Relaxed point defects in Cd5ZnO6 (C2/m)

Each is one defect in a periodic cell, named by the atoms that it adds and removes. Nearby atoms may have rearranged, and its site needn't be the most stable one. Unless it was free, the lattice is the bulk crystal's, which may come from another functional.

One interstitial Ge atom (Cd30GeO36Zn6, charge +2), loosely relaxed in r2SCAN:
73
Lattice="-6.6338 -4.9304 -5.349 -6.6338 4.9304 -5.349 3.7695 0 -10.6991" pbc="T T T"
Zn -7.566 0.001 -18.741
O -9.303 0.001 -17.542
O -6.654 -1.618 -17.383
O -6.657 1.606 -17.388
Cd -11.315 0.001 -16.168
Cd -5.665 -0.001 -16.096
Cd -2.883 -1.652 -16.036
Cd -2.882 1.652 -16.033
Cd -5.762 -3.182 -15.912
Cd -5.76 3.178 -15.91
O -7.71 -0.001 -14.707
O -1.813 -3.328 -14.65
O -4.689 -1.509 -14.644
O -2.008 0 -14.613
O -4.688 1.511 -14.643
O -1.815 3.329 -14.646
Zn -9.516 0.003 -13.476
Cd -3.731 -3.262 -13.407
Cd -6.631 -1.571 -13.436
Cd -0.927 -1.624 -13.356
Cd -6.631 1.571 -13.434
Cd -0.922 1.622 -13.36
Cd -3.732 3.262 -13.406
Zn -3.79 0 -13.338
O -5.685 -3.402 -12.236
O -8.614 -1.493 -12.193
O -11.307 0.005 -12.203
O -8.61 1.499 -12.191
O -5.686 3.408 -12.241
O -2.883 -1.547 -12.062
O -5.589 0 -12.089
O -2.88 1.548 -12.064
O -0.042 -0.004 -11.916
Cd -7.453 -3.024 -10.984
Cd -7.444 3.024 -10.975
Cd -10.454 -1.597 -10.778
Cd -10.454 1.607 -10.781
Cd -1.913 -3.286 -10.735
Cd -4.705 -1.632 -10.712
Cd -7.649 0.001 -10.721
Cd -4.705 1.628 -10.713
Cd -1.914 3.288 -10.735
Cd -13.134 0.001 -10.611
Cd -1.94 0.001 -10.623
O -3.768 -3.366 -9.395
O -6.614 -1.579 -9.404
O 1.848 0.003 -9.404
O -6.612 1.578 -9.4
O -3.771 3.365 -9.398
O -9.611 -0.004 -9.265
O -0.943 -1.503 -9.164
O -3.941 0.002 -9.196
O -0.942 1.495 -9.155
Cd -5.753 -3.325 -8.106
Zn -5.765 -0.008 -8.137
Zn 0.182 0 -8.15
Cd -5.754 3.322 -8.102
Cd -8.529 -1.657 -8.041
Cd -2.901 -1.675 -8.027
Cd -8.528 1.655 -8.043
Cd -2.903 1.681 -8.028
O -4.853 -1.655 -6.839
O -7.407 0.005 -6.837
O -4.838 1.674 -6.82
O -7.595 -3.296 -6.606
O -7.596 3.294 -6.596
O -1.989 -0.007 -6
Cd -4.197 -0.001 -5.548
O -0.02 0.002 -4.205
O -2.833 1.698 -4.158
O -2.841 -1.696 -4.145
Ge -1.929 0.003 -4.028
Zn -1.932 -0.005 -1.778

One interstitial Ge atom (Cd30GeO36Zn6, charge +4), loosely relaxed in r2SCAN:
73
Lattice="-6.6338 -4.9304 -5.349 -6.6338 4.9304 -5.349 3.7695 0 -10.6991" pbc="T T T"
Ge -7.871 -0.411 -18.128
O -6.971 1.116 -17.735
O -6.824 -1.617 -17.331
O -9.413 -0.115 -17.311
Cd -2.918 -1.599 -16.07
Cd -2.898 1.603 -16.063
Cd -2.927 -4.907 -15.96
Cd -5.673 -0.012 -15.974
O -2.062 -3.198 -14.695
O -7.656 -0.034 -14.723
O -4.71 1.618 -14.722
O -4.75 -1.589 -14.634
O -2.167 0.041 -14.56
O -1.715 3.677 -14.281
Zn -9.377 -0.056 -13.456
Zn -3.864 -0.018 -13.376
Cd -6.604 1.635 -13.398
Cd -0.986 1.551 -13.369
Cd -3.866 -3.271 -13.293
Cd -6.634 -1.666 -13.315
Cd -1.086 -1.498 -13.306
Cd -3.925 3.209 -13.299
O -8.608 -1.537 -12.156
O -5.505 0.005 -12.163
O -8.458 1.53 -12.183
O 0.149 -0.045 -12.131
O -5.749 -3.401 -11.969
O -11.503 -0.002 -11.951
O -2.865 1.604 -12.022
O -5.801 3.386 -12.012
O -2.879 -1.667 -11.949
Cd -7.544 -0.001 -10.758
Cd -10.424 -1.614 -10.692
Cd -4.773 -1.641 -10.674
Cd -1.927 -0.001 -10.669
Cd -4.773 1.652 -10.696
Cd -7.657 3.235 -10.665
Cd -1.967 -3.277 -10.58
Cd 0.951 -1.581 -10.63
Cd 0.941 1.597 -10.584
Cd -1.977 3.072 -10.406
O -6.623 -1.598 -9.367
O -0.883 -1.613 -9.387
O -9.377 -0.1 -9.392
O -3.915 0.046 -9.289
O -6.531 1.513 -9.274
O 1.82 -0.023 -9.174
O -0.872 1.452 -9.218
O -3.817 3.405 -9.223
O -3.781 -3.426 -9.14
Zn -10.683 1.195 -9.121
Cd -5.839 -3.312 -8.081
Cd -2.795 -1.539 -8.146
Zn -5.72 -0.033 -8.123
Cd -8.538 -1.657 -8.02
Cd -8.357 1.693 -7.991
Cd -5.712 3.296 -7.961
Zn -0.008 0.005 -7.902
Cd -2.924 1.612 -7.925
O -4.915 -1.369 -6.832
O -7.714 -3.318 -6.689
O -7.614 0.006 -6.739
O -1.839 -0.045 -6.724
O -4.805 1.676 -6.552
O -7.682 3.361 -6.648
Cd -3.812 -3.116 -6.102
Cd -3.823 -0.025 -5.32
Cd -1.029 1.632 -5.339
Cd 1.779 -0.017 -5.221
O -3.067 -1.97 -4.125
O -0.306 -0.08 -3.851
O -2.861 1.513 -3.935
Zn -1.885 0.108 -2.555
